Relaxed structures from a DFT study of F on C's site next to interstitial F in SiC (P63mc)

They can include metastable forms and reference structures, such as a clean host or a free molecule. Learned potentials proposed many of the starting structures, and made any amorphous part.

A periodic cell (C199F2Si200), relaxed in r2SCAN:
401
Lattice="15.3894 0 0 -7.6947 13.3276 0 0 0 20.1543" pbc="T T T"
Si 7.694 2.664 0
Si -3.078 5.329 -0.001
Si 0 5.33 0.001
Si 3.077 5.329 -0.001
Si 6.155 5.329 -0.001
Si 9.233 5.329 -0.001
Si -1.539 7.996 0
Si 1.538 7.996 0
Si 0 10.661 0
C 3.09 0.002 1.865
C 6.157 -0.001 1.887
C 9.232 -0.001 1.887
C 12.299 0.002 1.865
C 1.538 2.661 1.89
C 4.617 2.663 1.887
C 7.694 2.664 1.889
C 10.772 2.663 1.887
C 13.851 2.661 1.889
C -3.077 5.327 1.888
C 0 5.328 1.889
C 3.076 5.327 1.888
C 6.155 5.328 1.888
C 9.234 5.328 1.888
C -1.538 7.995 1.888
C 1.538 7.995 1.888
C 4.615 7.989 1.883
C 7.694 7.992 1.885
C 10.774 7.989 1.883
C 6.151 10.644 1.864
C 9.237 10.644 1.864
C -3.076 10.661 1.885
C 0 10.661 1.888
C 3.076 10.661 1.885
C 7.694 13.318 1.871
Si 0 1.774 2.506
Si 3.08 1.774 2.516
Si 6.156 1.775 2.52
Si 9.233 1.775 2.52
Si 12.309 1.774 2.516
Si -1.538 4.441 2.521
Si 1.538 4.441 2.521
Si 4.616 4.44 2.519
Si 7.694 4.44 2.52
Si 10.773 4.44 2.519
Si -3.075 7.104 2.517
Si 0 7.107 2.521
Si 3.075 7.104 2.517
Si 6.154 7.104 2.517
Si 9.235 7.104 2.517
Si -4.611 9.764 2.509
Si -1.538 9.773 2.52
Si 1.537 9.773 2.52
Si 4.61 9.764 2.509
Si 7.694 9.768 2.508
Si -6.128 12.42 2.458
Si -3.074 12.438 2.516
Si 0 12.438 2.52
Si 3.073 12.438 2.516
Si 6.127 12.42 2.458
C -6.117 12.409 4.331
C 6.117 12.409 4.331
C 0 1.743 4.439
C 3.077 1.774 4.415
C 6.155 1.777 4.414
C 9.233 1.777 4.414
C 12.312 1.774 4.415
C -1.536 4.435 4.415
C 1.536 4.435 4.415
C 4.615 4.441 4.414
C 7.694 4.441 4.415
C 10.774 4.441 4.414
C -3.073 7.104 4.411
C 0 7.107 4.415
C 3.072 7.104 4.411
C 6.154 7.105 4.413
C 9.235 7.105 4.413
C -4.606 9.759 4.404
C -1.539 9.776 4.416
C 1.539 9.776 4.416
C 4.605 9.759 4.404
C 7.694 9.773 4.41
C -3.078 12.441 4.415
C 0 12.44 4.415
C 3.077 12.441 4.415
Si 7.694 13.245 4.725
Si 6.156 0.002 5.04
Si 9.233 0.002 5.04
Si 4.62 2.665 5.039
Si 7.694 2.664 5.04
Si 10.769 2.665 5.039
Si -3.077 5.33 5.039
Si 0 5.327 5.042
Si 3.077 5.33 5.039
Si 6.155 5.328 5.039
Si 9.234 5.328 5.039
Si -4.612 7.987 5.036
Si -1.537 7.999 5.038
Si 1.537 7.999 5.038
Si 4.612 7.987 5.036
Si 7.694 7.99 5.036
Si -6.133 10.642 5.017
Si 6.132 10.642 5.017
Si -3.081 10.665 5.04
Si 0 10.663 5.039
Si 3.08 10.665 5.04
Si -4.622 13.323 5.026
Si 4.622 13.323 5.026
Si 1.544 2.663 5.05
Si 13.845 2.663 5.05
F 7.694 12.556 6.314
C 3.053 0.001 6.92
C 6.155 0.004 6.929
C 9.234 0.004 6.929
C 12.336 0.001 6.92
C -1.578 2.742 6.93
C 1.578 2.742 6.93
C 4.623 2.672 6.928
C 7.694 2.666 6.928
C 10.766 2.672 6.928
C 6.155 5.329 6.928
C 9.234 5.329 6.928
C -3.087 5.354 6.928
C 0 5.354 6.93
C 3.087 5.354 6.928
C -4.609 7.986 6.926
C -1.54 8.006 6.927
C 1.539 8.006 6.927
C 4.608 7.986 6.926
C 7.694 7.982 6.925
C -6.119 10.609 6.916
C 6.119 10.609 6.916
C -3.079 10.67 6.928
C 0 10.669 6.928
C 3.078 10.67 6.928
F 0 0.868 7.529
Si 4.613 0.897 7.561
Si 7.694 0.889 7.557
Si 10.776 0.897 7.561
Si 0 3.589 7.554
Si 3.106 3.59 7.565
Si 6.162 3.554 7.556
Si 9.227 3.554 7.556
Si 12.283 3.59 7.565
Si -1.543 6.233 7.56
Si 1.543 6.233 7.56
Si 4.617 6.224 7.558
Si 7.694 6.21 7.555
Si 10.772 6.224 7.558
Si -3.078 8.89 7.558
Si 0 8.893 7.555
Si 3.077 8.89 7.558
Si 6.147 8.854 7.56
Si 9.242 8.854 7.56
Si 7.694 11.244 7.602
Si -4.623 11.551 7.555
Si -1.538 11.556 7.558
Si 1.537 11.556 7.558
Si 4.622 11.551 7.555
Si 1.77 1.083 7.694
Si 13.619 1.083 7.694
C 7.694 11.557 9.434
C 1.587 0.909 9.519
C 4.624 0.89 9.457
C 7.694 0.891 9.455
C 10.765 0.89 9.457
C 13.802 0.909 9.519
C 0 3.552 9.459
C 3.085 3.57 9.462
C 6.157 3.556 9.454
C 9.232 3.556 9.454
C 12.303 3.57 9.462
C -1.54 6.224 9.456
C 1.539 6.224 9.456
C 4.619 6.225 9.456
C 7.694 6.221 9.453
C 10.77 6.225 9.456
C -3.078 8.888 9.455
C 0 8.889 9.453
C 3.078 8.888 9.455
C 6.153 8.885 9.455
C 9.236 8.885 9.455
C -4.616 11.557 9.455
C -1.538 11.553 9.455
C 1.538 11.553 9.455
C 4.616 11.557 9.455
Si 0 0.018 10.075
Si 3.105 -0.001 10.111
Si 6.161 0.001 10.079
Si 9.227 0.001 10.079
Si 12.284 -0.001 10.111
Si -1.552 2.693 10.111
Si 1.551 2.693 10.111
Si 4.62 2.67 10.08
Si 7.694 2.667 10.077
Si 10.769 2.67 10.08
Si -3.082 5.343 10.084
Si 0 5.337 10.079
Si 3.081 5.343 10.084
Si 6.156 5.333 10.077
Si 9.233 5.333 10.077
Si -4.615 7.999 10.081
Si -1.538 8.001 10.077
Si 1.538 8.001 10.077
Si 4.615 7.999 10.081
Si 7.694 7.998 10.078
Si -6.145 10.661 10.081
Si -3.076 10.665 10.077
Si 0 10.665 10.077
Si 3.075 10.665 10.077
Si 6.145 10.661 10.081
C 0 0.003 11.966
C 3.087 -0.001 11.988
C 6.157 0.002 11.97
C 9.232 0.002 11.97
C 12.302 -0.001 11.988
C -1.541 2.678 11.988
C 1.54 2.678 11.988
C 4.618 2.668 11.97
C 7.694 2.668 11.968
C 10.771 2.668 11.97
C -3.079 5.338 11.973
C 0 5.336 11.97
C 3.078 5.338 11.973
C 6.156 5.333 11.967
C 9.233 5.333 11.967
C -4.617 8 11.97
C -1.539 8 11.968
C 1.539 8 11.968
C 4.616 8 11.97
C 7.694 7.999 11.967
C -6.156 10.667 11.967
C -3.077 10.665 11.968
C 0 10.665 11.967
C 3.077 10.665 11.968
C 6.156 10.667 11.967
Si 0 1.784 12.605
Si 3.082 1.781 12.606
Si 6.157 1.779 12.599
Si 9.232 1.779 12.599
Si 12.307 1.781 12.606
Si 4.617 4.447 12.599
Si 7.694 4.445 12.597
Si 10.772 4.447 12.599
Si -1.54 4.454 12.609
Si 1.539 4.454 12.609
Si -3.078 7.113 12.601
Si 0 7.113 12.599
Si 3.077 7.113 12.601
Si 6.155 7.11 12.597
Si 9.234 7.11 12.597
Si -4.615 9.776 12.598
Si -1.538 9.776 12.597
Si 1.538 9.776 12.597
Si 4.615 9.776 12.598
Si 7.694 9.775 12.596
Si -6.154 12.442 12.602
Si -3.071 12.438 12.608
Si 0 12.441 12.599
Si 3.071 12.438 12.608
Si 6.154 12.442 12.602
C 0 1.779 14.497
C 3.079 1.78 14.498
C 6.156 1.778 14.494
C 9.233 1.778 14.494
C 12.31 1.78 14.498
C -1.539 4.448 14.5
C 1.538 4.448 14.5
C 4.616 4.445 14.494
C 7.694 4.444 14.493
C 10.772 4.445 14.494
C -3.077 7.111 14.495
C 0 7.111 14.494
C 3.077 7.111 14.495
C 6.155 7.109 14.492
C 9.234 7.109 14.492
C -4.616 9.775 14.492
C -1.539 9.775 14.493
C 1.538 9.775 14.493
C 4.616 9.775 14.492
C 7.694 9.775 14.49
C -6.156 12.44 14.494
C -3.075 12.439 14.499
C 0 12.439 14.494
C 3.074 12.439 14.499
C 6.155 12.44 14.494
Si 0 0.001 15.115
Si 3.079 0 15.116
Si 6.158 0.001 15.118
Si 9.231 0.001 15.118
Si 12.31 0 15.116
Si -1.539 2.669 15.118
Si 1.539 2.669 15.118
Si 4.618 2.668 15.117
Si 7.694 2.667 15.116
Si 10.771 2.668 15.117
Si -3.079 5.334 15.119
Si 0 5.335 15.121
Si 3.078 5.334 15.119
Si 6.156 5.332 15.116
Si 9.233 5.332 15.116
Si -4.617 7.998 15.115
Si -1.539 7.998 15.117
Si 1.538 7.998 15.117
Si 4.616 7.998 15.115
Si 7.694 7.997 15.113
Si -6.155 10.663 15.114
Si -3.077 10.662 15.117
Si 0 10.663 15.116
Si 3.076 10.662 15.117
Si 6.155 10.663 15.114
C 0 0 17.003
C 3.079 0 17.003
C 6.157 0 17.005
C 9.232 0 17.005
C 12.31 0 17.003
C -1.539 2.667 17.005
C 1.539 2.667 17.005
C 4.617 2.667 17.005
C 7.694 2.666 17.005
C 10.772 2.667 17.005
C -3.078 5.331 17.007
C 0 5.332 17.009
C 3.078 5.331 17.007
C 6.156 5.331 17.004
C 9.233 5.331 17.004
C -4.616 7.995 17.003
C -1.539 7.997 17.006
C 1.538 7.997 17.006
C 4.616 7.995 17.003
C 7.694 7.995 17
C -6.156 10.66 17.001
C -3.077 10.661 17.004
C 0 10.662 17.005
C 3.076 10.661 17.004
C 6.155 10.66 17.001
Si 1.54 0.889 17.63
Si 4.619 0.89 17.631
Si 7.694 0.889 17.635
Si 10.77 0.89 17.631
Si 13.849 0.889 17.63
Si 0 3.554 17.636
Si 3.078 3.554 17.636
Si 6.156 3.554 17.635
Si 9.233 3.554 17.635
Si 12.311 3.554 17.636
Si -1.539 6.22 17.637
Si 1.539 6.22 17.637
Si 4.617 6.219 17.635
Si 7.694 6.218 17.634
Si 10.772 6.219 17.635
Si -3.078 8.884 17.635
Si 0 8.885 17.636
Si 3.077 8.884 17.635
Si 6.155 8.882 17.629
Si 9.233 8.882 17.629
Si -4.616 11.549 17.63
Si 4.615 11.549 17.63
Si 7.694 11.548 17.628
Si -1.539 11.55 17.635
Si 1.538 11.55 17.635
C 1.541 0.888 19.523
C 4.621 0.889 19.523
C 7.694 0.888 19.53
C 10.767 0.889 19.523
C 13.848 0.888 19.523
C 0 3.552 19.531
C 3.077 3.552 19.531
C 6.156 3.553 19.531
C 9.233 3.553 19.531
C 12.312 3.552 19.531
C -1.539 6.218 19.532
C 1.538 6.218 19.532
C 4.616 6.216 19.529
C 7.694 6.216 19.529
C 10.773 6.216 19.529
C -3.078 8.883 19.529
C 0 8.884 19.531
C 3.077 8.883 19.529
C 6.155 8.877 19.521
C 9.234 8.877 19.521
C -4.616 11.548 19.523
C -1.538 11.55 19.529
C 1.538 11.55 19.529
C 4.615 11.548 19.523
C 7.694 11.545 19.521
Si 3.085 0.001 20.137
Si 12.304 0.001 20.137
Si 4.616 7.992 20.149
Si 7.694 7.992 20.149
Si 10.773 7.992 20.149
Si 6.154 10.652 20.135
Si 9.235 10.652 20.135
Si 7.694 13.325 20.132
Si 6.157 -0.001 20.152
Si 9.232 -0.001 20.152
Si 1.539 2.663 20.151
Si 4.617 2.664 20.152
Si 10.771 2.664 20.152
Si 13.85 2.663 20.151
Si -3.077 10.661 20.15
Si 3.076 10.661 20.15
